Relaxed surfaces of SnNa2SSe2 (C2/m)

Miller indices refer to the conventional cell with roughly a = 6.9 Å, b = 11.8 Å, c = 7.2 Å, beta = 108.7°. A slab's termination, or an adsorbate's site, needn't be the most stable one. Unless it was free, the lattice is the bulk crystal's, which may come from another functional.

A (131) slab (16 Na, 8 S, 16 Se and 8 Sn atoms), relaxed in r2SCAN with the first 24 atoms held:
48
Lattice="9.1195 0 0 3.919 10.7494 0 0 0 23.8198" pbc="T T F"
Na 5.106 1.276 10.349
Se 2.286 2.029 10.317
S 9.457 5.911 10.264
Sn 6.978 6.683 10.446
Se 4.443 7.696 10.399
Na 8.678 3.112 10.483
Na 10.637 8.487 10.483
Sn 5.177 10.291 10.52
Se 5.95 4.195 10.649
Na 3.13 4.948 10.617
Se 7.713 9.278 10.567
S 7.899 0.313 10.702
S 5.139 10.436 13.118
Na 9.909 5.801 13.203
Se 7.088 6.554 13.171
Sn 7.861 0.459 13.3
Se 5.326 1.472 13.253
Na 2.401 2.263 13.337
Na 4.361 7.637 13.337
Se 8.596 3.054 13.421
Sn 6.061 4.066 13.374
Se 10.753 8.72 13.503
Na 7.932 9.473 13.471
S 3.582 4.838 13.556
Se 10.472 8.082 7.098
Se 8.983 3.283 7.206
S 4.63 1.377 7.334
Na 5.879 3.911 7.548
Na 4.246 7.521 7.465
Na 7.833 9.338 7.53
Na 7.347 0.307 7.624
Se 3.028 4.77 7.66
Sn 2.359 2.203 7.766
Sn 9.597 5.798 7.802
Se 5.042 10.499 7.753
S 7.046 6.491 7.875
S 5.993 4.259 15.944
Sn 3.441 4.951 16.018
Se 7.997 0.251 16.066
Sn 10.68 8.546 16.053
Se 10.011 5.98 16.16
Na 5.692 10.442 16.196
Na 5.205 1.412 16.29
Na 7.159 6.838 16.272
Na 8.793 3.229 16.355
S 8.408 9.373 16.486
Se 4.055 7.466 16.614
Se 2.567 2.668 16.722

A (10-1) slab (16 Na, 8 S, 16 Se and 8 Sn atoms), relaxed in r2SCAN with the first 24 atoms held:
48
Lattice="8.2337 0 0 0 11.8901 0 0 0 23.7298" pbc="T T F"
Se 8.178 2.155 10.268
Se 8.178 9.735 10.268
Na 1.936 0 10.436
Na 6.053 0 10.436
Sn 1.936 4.015 10.436
Na 6.053 4.15 10.436
S 3.681 5.945 10.386
Na 6.053 7.74 10.436
Sn 1.936 7.875 10.436
S 0.192 5.945 10.486
Se 3.928 2.155 10.604
Se 3.928 9.735 10.604
Se 1.881 3.79 13.126
Se 1.881 8.1 13.126
S 5.618 0 13.244
S 2.128 0 13.343
Na 7.99 1.795 13.294
Sn 3.873 1.93 13.294
Na 3.873 5.945 13.294
Na 7.99 5.945 13.294
Sn 3.873 9.96 13.294
Na 7.99 10.095 13.294
Se 5.865 3.79 13.462
Se 5.865 8.1 13.462
Se 6.449 3.679 6.895
Se 6.449 8.211 6.895
S 1.42 0 7.178
Na 4.231 1.905 7.462
Na 0.03 5.945 7.458
Na 4.09 5.945 7.539
Na 4.231 9.985 7.462
S 6.318 0 7.702
Sn 8.071 1.915 7.711
Sn 8.071 9.975 7.711
Se 2.017 3.733 7.753
Se 2.017 8.157 7.753
Se 3.792 2.212 15.977
Sn 5.972 4.03 16.018
S 7.725 5.945 16.028
Sn 5.972 7.86 16.018
Se 3.792 9.678 15.977
Na 1.72 0 16.191
Na 5.779 0 16.272
Na 1.579 4.04 16.268
Na 1.579 7.85 16.268
S 4.389 5.945 16.551
Se 7.594 2.266 16.835
Se 7.594 9.624 16.835

A (111) slab (12 Na, 6 S, 12 Se and 6 Sn atoms), relaxed in r2SCAN:
36
Lattice="6.8746 0 0 2.2602 10.4697 0 0 0 25.3074" pbc="T T F"
Se 7.643 5.911 7.082
Se 2.424 1.53 7.445
Na 6.789 8.772 7.463
Sn 2.016 4.008 8.093
Na 5.139 2.248 8.657
S 4.097 4.851 8.837
Na 2.877 7.354 8.769
S 8.66 10.094 9.01
Na 6.302 5.969 9.877
Se 5.242 8.824 9.882
Sn 1.666 0.704 9.984
Se 7.523 3.24 10.139
Se 3.904 1.579 11.268
Sn 7.499 9.716 11.284
Na 3.103 4.557 11.427
Se 8.368 7.181 11.497
S 0.496 0.297 12.268
Na 6.301 2.969 12.654
Na 3.994 8.204 12.654
S 5.231 5.64 13.039
Se 6.493 9.226 13.81
Na 2.624 1.381 13.881
Se 1.823 4.359 14.039
Sn 7.363 6.692 14.023
Se 5.079 2.697 15.169
Sn 4.061 5.233 15.324
Se 2.745 7.583 15.425
Na 8.56 10.439 15.43
S 6.202 6.314 16.298
S 1.631 1.087 16.47
Na 5.11 9.054 16.538
Na 7.463 3.69 16.65
Sn 3.711 1.93 17.214
Na 8.072 7.635 17.844
Se 3.303 4.408 17.862
Se 4.959 0.027 18.225

A (110) slab (16 Na, 8 S, 16 Se and 8 Sn atoms), relaxed in r2SCAN:
48
Lattice="7.1892 0 0 2.1947 13.5729 0 0 0 26.2888" pbc="T T F"
Se 3.838 11.955 7.532
Na 2.17 8.18 7.62
Se 2.957 5.463 7.688
Na 4.58 3.035 8.264
Na 5.624 9.815 8.423
S 7.205 7.412 9.143
S 6.097 0.638 9.183
Sn 2.317 11.975 9.511
Sn 1.302 5.072 9.565
Na 5.611 13.391 9.739
Se 2.203 2.557 9.932
Se 3.275 9.296 9.999
Na 4.611 6.636 10.059
Se 6.182 4.14 10.427
Se 7.291 10.924 10.46
Sn 7.198 1.689 11.201
Sn 8.283 8.441 11.222
S 3.399 12.88 11.543
S 2.23 6.069 11.632
Na 3.556 3.548 12.305
Na 4.683 10.39 12.272
Se 5.049 1.111 12.738
Se 6.13 7.899 12.707
Na 8.323 12.014 13.127
Na 7.153 5.189 13.161
Se 1.043 2.519 13.551
Se 2.156 9.303 13.582
Na 2.536 0.081 13.984
Na 3.603 6.813 14.017
S 4.888 4.322 14.746
S 6.056 11.133 14.656
Sn 6.083 1.94 15.088
Sn 7.192 8.762 15.067
Se 8.185 6.279 15.829
Se 9.294 13.062 15.862
Na 3.675 10.566 16.229
Se 5.011 7.906 16.29
Se 3.889 1.072 16.357
Na 2.676 3.812 16.549
Sn 6.984 12.13 16.724
Sn 5.969 5.227 16.777
S 7.184 2.991 17.106
S 8.271 9.79 17.146
Na 2.663 7.388 17.866
Na 1.512 0.594 18.025
Se 5.329 11.739 18.601
Na 6.117 9.022 18.669
Se 4.449 5.247 18.757
